Relaxed structures from a DFT study of MgCp2 adsorbed on bare Ir(111)

They can include metastable forms and reference structures, such as a clean host or a free molecule. Learned potentials proposed many of the starting structures, and made any amorphous part.

A slab (C10H10Ir64Mg), relaxed in r2SCAN+rVV10 with the first 32 atoms held:
85
Lattice="10.8437 0 0 -5.4218 9.3909 0 0 0 28" pbc="T T F"
Ir 0 1.565 5
Ir 2.711 1.565 5
Ir 5.422 1.565 5
Ir 8.133 1.565 5
Ir -1.355 3.913 5
Ir 1.355 3.913 5
Ir 4.066 3.913 5
Ir 6.777 3.913 5
Ir -2.711 6.261 5
Ir 0 6.261 5
Ir 2.711 6.261 5
Ir 5.422 6.261 5
Ir -4.066 8.608 5
Ir -1.355 8.608 5
Ir 1.355 8.608 5
Ir 4.066 8.608 5
Ir 1.355 0.783 7.213
Ir 4.066 0.783 7.213
Ir 6.777 0.783 7.213
Ir 9.488 0.783 7.213
Ir 0 3.13 7.213
Ir 2.711 3.13 7.213
Ir 5.422 3.13 7.213
Ir 8.133 3.13 7.213
Ir -1.355 5.478 7.213
Ir 1.355 5.478 7.213
Ir 4.066 5.478 7.213
Ir 6.777 5.478 7.213
Ir -2.711 7.826 7.213
Ir 0 7.826 7.213
Ir 2.711 7.826 7.213
Ir 5.422 7.826 7.213
Ir -1.349 2.348 9.391
Ir 1.363 2.337 9.384
Ir 4.07 2.338 9.384
Ir 6.78 2.346 9.388
Ir -2.7 4.697 9.382
Ir 0.004 4.708 9.409
Ir 2.712 4.694 9.38
Ir 5.432 4.697 9.384
Ir -1.341 7.035 9.437
Ir 1.346 7.033 9.407
Ir 4.08 7.042 9.383
Ir -4.048 7.056 9.418
Ir -5.403 9.38 9.409
Ir -2.715 9.369 9.419
Ir 0.002 9.38 9.382
Ir 2.712 9.385 9.389
Ir -0.009 1.597 11.549
Ir 1.375 3.889 11.546
Ir 2.742 6.253 11.543
Ir 4.032 8.601 11.545
Ir 2.72 1.58 11.555
Ir 5.424 1.569 11.562
Ir 8.131 1.567 11.564
Ir -1.371 3.901 11.555
Ir 4.071 3.908 11.56
Ir 6.775 3.908 11.562
Ir -2.726 6.224 11.583
Ir 5.414 6.242 11.552
Ir -1.335 8.64 11.585
Ir 1.357 8.628 11.553
Ir 0.02 6.248 11.726
Ir -4.088 8.619 11.714
H -0.006 0.074 13.736
H 1.328 5.422 13.764
C 0.422 6.034 13.871
Mg -2.057 7.439 13.902
C -4.532 8.837 13.856
H 5.295 6.855 14.23
H 1.403 8.029 14.27
H -0.997 4.372 14.445
H 2.321 1.086 14.463
C 6.052 7.564 14.539
C 0.651 7.308 14.563
C 1.935 0.095 14.66
C -0.628 5.368 14.653
C -0.2 7.403 15.63
C -3.96 7.451 15.619
C -0.993 6.183 15.696
C -3.154 8.661 15.705
H 6.907 6.628 16.319
H -0.244 8.22 16.336
H -1.708 5.943 16.47
H -2.452 8.888 16.495

A slab (C10H10Ir64Mg), relaxed in r2SCAN+rVV10 with the first 32 atoms held:
85
Lattice="10.8437 0 0 -5.4218 9.3909 0 0 0 28" pbc="T T F"
Ir 0 1.565 5
Ir 2.711 1.565 5
Ir 5.422 1.565 5
Ir 8.133 1.565 5
Ir -1.355 3.913 5
Ir 1.355 3.913 5
Ir 4.066 3.913 5
Ir 6.777 3.913 5
Ir -2.711 6.261 5
Ir 0 6.261 5
Ir 2.711 6.261 5
Ir 5.422 6.261 5
Ir -4.066 8.608 5
Ir -1.355 8.608 5
Ir 1.355 8.608 5
Ir 4.066 8.608 5
Ir 1.355 0.783 7.213
Ir 4.066 0.783 7.213
Ir 6.777 0.783 7.213
Ir 9.488 0.783 7.213
Ir 0 3.13 7.213
Ir 2.711 3.13 7.213
Ir 5.422 3.13 7.213
Ir 8.133 3.13 7.213
Ir -1.355 5.478 7.213
Ir 1.355 5.478 7.213
Ir 4.066 5.478 7.213
Ir 6.777 5.478 7.213
Ir -2.711 7.826 7.213
Ir 0 7.826 7.213
Ir 2.711 7.826 7.213
Ir 5.422 7.826 7.213
Ir 4.069 2.342 9.38
Ir 6.785 2.345 9.386
Ir -1.346 2.357 9.391
Ir 1.358 2.356 9.406
Ir -2.692 4.698 9.397
Ir 0.015 4.694 9.408
Ir 2.704 4.685 9.41
Ir 5.426 4.692 9.386
Ir -4.053 7.04 9.382
Ir 1.361 7.043 9.376
Ir 4.067 7.033 9.396
Ir -1.35 7.053 9.43
Ir -5.414 9.386 9.387
Ir -2.7 9.38 9.403
Ir -0.011 9.378 9.415
Ir 2.708 9.384 9.395
Ir -0.015 1.544 11.549
Ir 2.722 1.571 11.536
Ir 0.043 6.267 11.547
Ir -4.096 8.6 11.548
Ir 5.432 1.581 11.552
Ir 8.133 1.563 11.562
Ir -1.373 3.904 11.579
Ir 4.09 3.903 11.551
Ir 6.773 3.909 11.568
Ir -2.74 6.245 11.589
Ir 2.72 6.269 11.563
Ir 5.424 6.253 11.563
Ir 1.376 8.607 11.564
Ir 4.063 8.607 11.566
Ir 1.35 3.904 11.677
Ir -1.366 8.616 11.737
H 3.606 0.695 13.752
H 1.787 2.73 13.895
C 1.332 3.726 13.851
Mg -1.053 6.35 13.872
C -1.611 9.018 13.914
H -3.731 8.292 14.216
H -0.768 3.04 14.329
H 3.14 5 14.296
C 0.01 3.776 14.485
C 2.098 4.794 14.499
C -2.699 8.267 14.545
H 0.54 9.183 14.567
C -0.433 8.745 14.74
C -0.003 4.807 15.402
C 1.304 5.444 15.396
C -2.202 7.569 15.621
C -0.788 7.887 15.752
H 1.603 6.279 16.012
H -0.795 4.994 16.12
H -2.771 6.939 16.292
H -0.145 7.525 16.539

A slab (C10H10Ir64Mg), relaxed in r2SCAN+rVV10 with the first 32 atoms held:
85
Lattice="10.8437 0 0 -5.4218 9.3909 0 0 0 28" pbc="T T F"
Ir 0 1.565 5
Ir 2.711 1.565 5
Ir 5.422 1.565 5
Ir 8.133 1.565 5
Ir -1.355 3.913 5
Ir 1.355 3.913 5
Ir 4.066 3.913 5
Ir 6.777 3.913 5
Ir -2.711 6.261 5
Ir 0 6.261 5
Ir 2.711 6.261 5
Ir 5.422 6.261 5
Ir -4.066 8.608 5
Ir -1.355 8.608 5
Ir 1.355 8.608 5
Ir 4.066 8.608 5
Ir 1.355 0.783 7.213
Ir 4.066 0.783 7.213
Ir 6.777 0.783 7.213
Ir 9.488 0.783 7.213
Ir 0 3.13 7.213
Ir 2.711 3.13 7.213
Ir 5.422 3.13 7.213
Ir 8.133 3.13 7.213
Ir -1.355 5.478 7.213
Ir 1.355 5.478 7.213
Ir 4.066 5.478 7.213
Ir 6.777 5.478 7.213
Ir -2.711 7.826 7.213
Ir 0 7.826 7.213
Ir 2.711 7.826 7.213
Ir 5.422 7.826 7.213
Ir 1.363 2.347 9.39
Ir 4.074 2.338 9.387
Ir 6.781 2.343 9.384
Ir -1.347 2.356 9.379
Ir -2.699 4.705 9.399
Ir 0.008 4.718 9.416
Ir 2.713 4.695 9.384
Ir 5.432 4.693 9.386
Ir -4.046 7.037 9.4
Ir -1.35 7.042 9.416
Ir 1.34 7.031 9.405
Ir 4.07 7.036 9.39
Ir -5.403 9.382 9.382
Ir -2.685 9.376 9.414
Ir -0.009 9.373 9.405
Ir 2.706 9.378 9.385
Ir -1.353 3.865 11.54
Ir -4.108 8.63 11.542
Ir 1.403 8.63 11.534
Ir -0.007 1.561 11.559
Ir 2.71 1.595 11.56
Ir 5.43 1.592 11.554
Ir 8.139 1.563 11.558
Ir 1.384 3.892 11.562
Ir 4.076 3.911 11.566
Ir 6.773 3.899 11.558
Ir -2.741 6.239 11.621
Ir 2.747 6.244 11.558
Ir 5.41 6.252 11.559
Ir 4.069 8.611 11.557
Ir 0.036 6.226 11.777
Ir -1.366 8.649 11.776
C -0.838 5.956 13.71
C -2.237 6.543 13.651
C -2.036 8.048 13.71
C 0.153 7.044 13.758
C -0.594 8.35 13.754
H -0.661 4.958 14.104
H -2.804 8.705 14.11
H 1.148 6.959 14.184
H -0.164 9.253 14.179
H -3.018 6.097 14.278
Mg -1.225 7.124 15.655
H -3.522 6.557 17.516
C -2.471 6.806 17.547
H -1.482 4.803 17.556
C -1.394 5.88 17.566
C -0.182 6.618 17.626
C -0.51 8 17.643
C -1.925 8.116 17.594
H -2.487 9.039 17.608
H 0.814 6.202 17.667
H 0.193 8.819 17.701

A slab (C10H10Ir64Mg), relaxed in rev-vdW-DF2 with the first 32 atoms held:
85
Lattice="10.9141 0 0 -5.4571 9.4519 0 0 0 28.182" pbc="T T F"
Ir 0 1.575 5.033
Ir 2.729 1.575 5.033
Ir 5.457 1.575 5.033
Ir 8.186 1.575 5.033
Ir -1.364 3.938 5.033
Ir 1.364 3.938 5.033
Ir 4.092 3.938 5.033
Ir 6.821 3.938 5.033
Ir -2.729 6.302 5.033
Ir 0 6.302 5.033
Ir 2.729 6.302 5.033
Ir 5.457 6.302 5.033
Ir -4.092 8.664 5.033
Ir -1.364 8.664 5.033
Ir 1.364 8.664 5.033
Ir 4.092 8.664 5.033
Ir 1.364 0.788 7.26
Ir 4.092 0.788 7.26
Ir 6.821 0.788 7.26
Ir 9.55 0.788 7.26
Ir 0 3.15 7.26
Ir 2.729 3.15 7.26
Ir 5.457 3.15 7.26
Ir 8.186 3.15 7.26
Ir -1.364 5.514 7.26
Ir 1.364 5.514 7.26
Ir 4.092 5.514 7.26
Ir 6.821 5.514 7.26
Ir -2.729 7.877 7.26
Ir 0 7.877 7.26
Ir 2.729 7.877 7.26
Ir 5.457 7.877 7.26
Ir 1.371 2.353 9.444
Ir 4.096 2.354 9.445
Ir 6.824 2.362 9.449
Ir -2.719 4.729 9.444
Ir 2.73 4.725 9.441
Ir 5.466 4.728 9.445
Ir 4.105 7.088 9.443
Ir 0.002 9.442 9.443
Ir 2.729 9.447 9.449
Ir -1.358 2.364 9.45
Ir 0.003 4.74 9.471
Ir -4.075 7.104 9.48
Ir -1.35 7.081 9.497
Ir 1.355 7.079 9.469
Ir -5.439 9.442 9.47
Ir -2.733 9.431 9.48
Ir -0.01 1.609 11.624
Ir 2.738 1.593 11.629
Ir 5.459 1.581 11.638
Ir 8.183 1.578 11.639
Ir -1.38 3.927 11.63
Ir 1.384 3.916 11.621
Ir 4.098 3.935 11.636
Ir 6.819 3.934 11.638
Ir 2.76 6.294 11.618
Ir 5.448 6.285 11.628
Ir 1.366 8.685 11.628
Ir 4.058 8.658 11.62
Ir -2.744 6.268 11.661
Ir -1.344 8.696 11.66
Ir 0.021 6.29 11.797
Ir -4.115 8.678 11.79
H 0 0.104 13.813
H 1.331 5.458 13.849
C -4.555 8.923 13.943
C 0.42 6.079 13.956
Mg -2.086 7.507 13.986
H 5.333 6.938 14.34
H 1.416 8.079 14.354
H 2.344 1.124 14.529
H -1.014 4.416 14.529
C 0.652 7.358 14.646
C 6.098 7.655 14.641
C 1.954 0.129 14.737
C -0.64 5.418 14.735
C -0.206 7.46 15.715
C -3.98 7.553 15.727
C -1.007 6.241 15.779
C -3.167 8.764 15.796
H 6.956 6.734 16.442
H -0.247 8.284 16.425
H -1.727 6 16.56
H -2.459 9.002 16.587

A slab (C10H10Ir64Mg), relaxed in vdW-DF2 with the first 32 atoms held:
85
Lattice="11.2731 0 0 -5.6365 9.7628 0 0 0 29.1088" pbc="T T F"
Ir 0 1.627 5.198
Ir 2.818 1.627 5.198
Ir 5.637 1.627 5.198
Ir 8.455 1.627 5.198
Ir -1.409 4.068 5.198
Ir 1.409 4.068 5.198
Ir 4.227 4.068 5.198
Ir 7.045 4.068 5.198
Ir -2.818 6.509 5.198
Ir 0 6.509 5.198
Ir 2.818 6.509 5.198
Ir 5.637 6.509 5.198
Ir -4.227 8.949 5.198
Ir -1.409 8.949 5.198
Ir 1.409 8.949 5.198
Ir 4.227 8.949 5.198
Ir 1.409 0.814 7.499
Ir 4.227 0.814 7.499
Ir 7.045 0.814 7.499
Ir 9.864 0.814 7.499
Ir 0 3.254 7.499
Ir 2.818 3.254 7.499
Ir 5.637 3.254 7.499
Ir 8.455 3.254 7.499
Ir -1.409 5.695 7.499
Ir 1.409 5.695 7.499
Ir 4.227 5.695 7.499
Ir 7.045 5.695 7.499
Ir -2.818 8.136 7.499
Ir 0 8.136 7.499
Ir 2.818 8.136 7.499
Ir 5.637 8.136 7.499
Ir 1.414 2.429 9.746
Ir 4.228 2.431 9.747
Ir -2.809 4.89 9.746
Ir 2.815 4.883 9.743
Ir 4.24 7.324 9.746
Ir -0.003 9.752 9.744
Ir -1.405 2.444 9.755
Ir 7.044 2.443 9.753
Ir -0.001 4.902 9.779
Ir 5.645 4.889 9.75
Ir -4.207 7.345 9.794
Ir -1.397 7.315 9.822
Ir 1.391 7.312 9.779
Ir -2.83 9.737 9.792
Ir -5.618 9.752 9.777
Ir 2.815 9.758 9.753
Ir 2.824 1.646 12.008
Ir 5.635 1.634 12.017
Ir 8.449 1.631 12.019
Ir -0.015 1.669 11.997
Ir 1.431 4.04 11.993
Ir -1.433 4.058 12.006
Ir 4.231 4.063 12.015
Ir 7.041 4.067 12.018
Ir 2.852 6.503 11.991
Ir 5.625 6.489 12.008
Ir 4.182 8.946 11.992
Ir -1.386 8.996 12.049
Ir 1.408 8.976 12.005
Ir -2.848 6.473 12.061
Ir 0.033 6.489 12.243
Ir -4.268 8.965 12.243
H 0.229 0.313 14.348
H 1.347 5.596 14.347
Mg -2.037 7.728 14.365
C 0.467 6.213 14.514
C -4.71 9.245 14.474
H 5.096 7.543 14.801
H 1.461 8.203 14.949
H -1.019 4.583 15.036
C 5.995 8.042 15.127
H 2.689 0.732 15.183
C -0.644 5.574 15.242
C 0.682 7.5 15.202
C -3.529 9.592 15.303
C -1.084 6.43 16.234
C -0.253 7.641 16.204
C 6.778 7.685 16.194
C -3.417 8.661 16.32
H 6.627 6.838 16.847
H -0.337 8.476 16.883
H -1.862 6.22 16.954
H -2.706 8.695 17.132
